Relaxed structures: Pm-3m CsAu(110) on Cmcm AgCuS(010)

4 cells of CsAu(110) on 3 of AgCuS(010), with [001] along [001]; the film is strained by −0.9% and −3.6% in the plane and +1.7% along its normal. The learned potential PET-MAD placed the film on the substrate, for up to three pairs of terminations. DFT then relaxed up to 6 Å on each side of the interface, with the rest of the substrate held and the rest of the film rigid, and the same atoms of each slab alone.

The interface (42 Ag, 32 Au, 32 Cs, 42 Cu and 42 S atoms), relaxed in r2SCAN+rVV10:
190
Lattice="0 8.1124 0 -11.8018 0 0 0 0 60.48" pbc="T T F"
S -11.789 6.081 6.997
S -7.855 6.081 6.997
S -3.921 6.081 6.997
Cu -9.822 6.078 8.054
Cu -5.888 6.078 8.054
Cu -1.954 6.078 8.054
Ag -11.788 4.114 8.417
Ag -7.854 4.114 8.417
Ag -3.92 4.114 8.417
Ag -11.794 8.044 8.422
Ag -7.86 8.044 8.422
Ag -3.926 8.044 8.422
Cu -9.829 2.011 8.948
Cu -5.895 2.011 8.948
Cu -1.961 2.011 8.948
S -11.797 2.028 9.703
S -7.863 2.028 9.703
S -3.929 2.028 9.703
S -9.827 6.084 10.399
S -5.893 6.084 10.399
S -1.959 6.084 10.399
Cu -11.794 6.078 11.478
Cu -7.86 6.078 11.478
Cu -3.926 6.078 11.478
Ag -9.828 4.082 11.801
Ag -5.894 4.082 11.801
Ag -1.96 4.082 11.801
Ag -9.835 8.078 11.815
Ag -5.902 8.078 11.815
Ag -1.968 8.078 11.815
Cu -7.869 2.024 12.026
Cu -3.935 2.024 12.026
Cu -0.001 2.024 12.026
S -9.835 2.028 13.119
S -5.901 2.028 13.119
S -1.967 2.028 13.119
S -7.868 6.084 13.756
S -3.934 6.084 13.756
S 0 6.084 13.756
Cu -9.835 6.084 14.841
Cu -5.901 6.084 14.841
Cu -1.967 6.084 14.841
Ag -7.868 0 15.117
Ag -3.934 0 15.117
Ag 0 0 15.117
Ag -7.868 4.056 15.117
Ag -3.934 4.056 15.117
Ag 0 4.056 15.117
Cu -9.835 2.028 15.393
Cu -5.901 2.028 15.393
Cu -1.967 2.028 15.393
S -7.868 2.028 16.479
S -3.934 2.028 16.479
S 0 2.028 16.479
S -9.835 6.084 17.115
S -5.901 6.084 17.115
S -1.967 6.084 17.115
Cu -7.868 6.084 18.2
Cu -3.934 6.084 18.2
Cu 0 6.084 18.2
Ag -9.835 0 18.476
Ag -5.901 0 18.476
Ag -1.967 0 18.476
Ag -9.835 4.056 18.476
Ag -5.901 4.056 18.476
Ag -1.967 4.056 18.476
Cu -7.868 2.028 18.753
Cu -3.934 2.028 18.753
Cu 0 2.028 18.753
S -9.835 2.028 19.838
S -5.901 2.028 19.838
S -1.967 2.028 19.838
S -7.868 6.084 20.474
S -3.934 6.084 20.474
S 0 6.084 20.474
Cu -9.835 6.084 21.559
Cu -5.901 6.084 21.559
Cu -1.967 6.084 21.559
Ag -7.868 0 21.836
Ag -3.934 0 21.836
Ag 0 0 21.836
Ag -7.868 4.056 21.836
Ag -3.934 4.056 21.836
Ag 0 4.056 21.836
Cu -9.835 2.028 22.112
Cu -5.901 2.028 22.112
Cu -1.967 2.028 22.112
S -7.868 2.028 23.197
S -3.934 2.028 23.197
S 0 2.028 23.197
S -9.835 6.084 23.833
S -5.901 6.084 23.833
S -1.967 6.084 23.833
Cu -7.858 6.158 24.925
Ag -9.792 0.114 24.994
Cu -3.908 5.868 25.01
Cu -11.773 6.212 24.975
Ag -6.034 4.048 25.231
Ag -9.771 4.057 25.201
Ag -1.77 4.076 25.205
Ag -2.22 8.074 25.289
Ag -5.697 7.986 25.351
Cu -7.803 1.982 25.48
Cu -11.752 2.082 25.502
Cu -3.898 2.076 25.457
S -5.843 1.963 26.549
S -9.783 2.006 26.573
S -1.936 2.06 26.557
S -8.141 6.237 27.175
S -0.08 6.753 27.196
S -4.114 5.289 27.282
Cu -2.125 6.09 27.26
Ag -11.459 4.296 27.534
Ag -8.129 3.898 27.886
Cu -6.134 5.937 27.986
Ag -4.141 7.695 28.174
Cu -9.941 6.619 28.441
Ag -11.31 0.808 28.512
Cu -5.669 1.722 28.791
Cu -1.829 2.263 28.846
Ag -7.51 7.851 29.289
Ag -4.277 3.9 29.558
S -7.659 2.304 29.695
S -11.732 3.113 29.715
S -3.659 1.414 29.779
Cu -9.809 2.127 30.294
Au -5.512 6.238 30.476
Cs -1.473 6.225 30.618
Au -9.996 7.705 30.743
Cs -8.346 4.879 31.684
Cs -6.022 1.134 32.212
Cs -1.529 1.893 32.304
Au -4.098 4.619 32.281
Au -9.499 1.34 32.816
Au -2.375 4.737 34.521
Au -8.234 3.254 34.79
Cs -10.775 6.184 34.886
Au -2.315 7.609 34.99
Au -8.134 0.414 35.127
Cs -5.591 6.076 35.109
Cs -4.817 2.211 35.439
Cs -11.427 2.119 35.479
Au -11.07 0.072 38.236
Au -5.169 0.072 38.236
Cs -8.12 2.1 38.236
Cs -2.219 2.1 38.236
Au -11.07 4.128 38.236
Au -5.169 4.128 38.236
Cs -8.12 6.157 38.236
Cs -2.219 6.157 38.236
Au -8.12 0.072 41.262
Au -2.219 0.072 41.262
Cs -11.07 2.1 41.262
Cs -5.169 2.1 41.262
Au -8.12 4.128 41.262
Au -2.219 4.128 41.262
Cs -11.07 6.157 41.262
Cs -5.169 6.157 41.262
Au -11.07 0.072 44.289
Au -5.169 0.072 44.289
Cs -8.12 2.1 44.289
Cs -2.219 2.1 44.289
Au -11.07 4.128 44.289
Au -5.169 4.128 44.289
Cs -8.12 6.157 44.289
Cs -2.219 6.157 44.289
Au -8.12 0.072 47.315
Au -2.219 0.072 47.315
Cs -11.07 2.1 47.315
Cs -5.169 2.1 47.315
Au -8.12 4.128 47.315
Au -2.219 4.128 47.315
Cs -11.07 6.157 47.315
Cs -5.169 6.157 47.315
Cs -8.12 2.095 50.287
Cs -2.219 2.095 50.287
Cs -8.12 6.152 50.287
Cs -2.219 6.152 50.287
Au -11.068 0.071 50.369
Au -5.167 0.071 50.369
Au -11.068 4.127 50.369
Au -5.167 4.127 50.369
Au -8.124 0.069 53.216
Au -2.224 0.069 53.216
Au -8.124 4.125 53.216
Au -2.224 4.125 53.216
Cs -11.071 2.095 53.384
Cs -5.17 2.095 53.384
Cs -11.071 6.151 53.384
Cs -5.17 6.151 53.384

The strained slab of Pm-3m CsAu(110) alone (32 Au and 32 Cs atoms), relaxed in r2SCAN+rVV10:
64
Lattice="0 8.1124 0 -11.8018 0 0 0 0 34.56" pbc="T T F"
Cs -8.077 1.973 6.671
Cs -2.176 1.973 6.671
Cs -8.077 6.029 6.671
Cs -2.176 6.029 6.671
Au -11.031 4.003 6.84
Au -5.13 4.003 6.84
Au -11.031 8.059 6.84
Au -5.13 8.059 6.84
Au -8.079 4.004 9.686
Au -2.178 4.004 9.686
Au -8.079 8.06 9.686
Au -2.178 8.06 9.686
Cs -11.029 1.974 9.768
Cs -5.128 1.974 9.768
Cs -11.029 6.03 9.768
Cs -5.128 6.03 9.768
Cs -8.077 1.978 12.741
Cs -2.176 1.978 12.741
Au -11.027 4.006 12.741
Au -5.126 4.006 12.741
Cs -8.077 6.034 12.741
Cs -2.176 6.034 12.741
Au -11.027 8.062 12.741
Au -5.126 8.062 12.741
Cs -11.027 1.978 15.767
Cs -5.126 1.978 15.767
Au -8.077 4.006 15.767
Au -2.176 4.006 15.767
Cs -11.027 6.034 15.767
Cs -5.126 6.034 15.767
Au -8.077 8.062 15.767
Au -2.176 8.062 15.767
Cs -8.077 1.978 18.793
Cs -2.176 1.978 18.793
Au -11.027 4.006 18.793
Au -5.126 4.006 18.793
Cs -8.077 6.034 18.793
Cs -2.176 6.034 18.793
Au -11.027 8.062 18.793
Au -5.126 8.062 18.793
Cs -11.027 1.978 21.819
Cs -5.126 1.978 21.819
Au -8.077 4.006 21.819
Au -2.176 4.006 21.819
Cs -11.027 6.034 21.819
Cs -5.126 6.034 21.819
Au -8.077 8.062 21.819
Au -2.176 8.062 21.819
Cs -8.077 1.973 24.791
Cs -2.176 1.973 24.791
Cs -8.077 6.029 24.791
Cs -2.176 6.029 24.791
Au -11.025 4.005 24.874
Au -5.124 4.005 24.874
Au -11.025 8.061 24.874
Au -5.124 8.061 24.874
Au -8.082 4.003 27.721
Au -2.181 4.003 27.721
Au -8.082 8.059 27.721
Au -2.181 8.059 27.721
Cs -11.028 1.972 27.889
Cs -5.127 1.972 27.889
Cs -11.028 6.029 27.889
Cs -5.127 6.029 27.889
